Relaxed crystal structures

BaAu2O4 (I41/a), relaxed in r2SCAN+U:
{"group": "I4_1/a", "origin": 2, "cell": {"a": 6.472, "c": 10.27}, "sites": [["Ba", "4a", 0, 0.25, 0.125], ["Au", "8d", 0, 0, 0.5], ["O", "16f", 0.1491, 0.0153, 0.3291]]}

BaAg2O4 (I41/a), relaxed in r2SCAN+U:
{"group": "I4_1/a", "origin": 2, "cell": {"a": 6.41, "c": 10.29}, "sites": [["Ag", "8c", 0, 0, 0], ["Ba", "4b", 0, 0.25, 0.625], ["O", "16f", 0.1413, 0.0159, 0.8267]]}
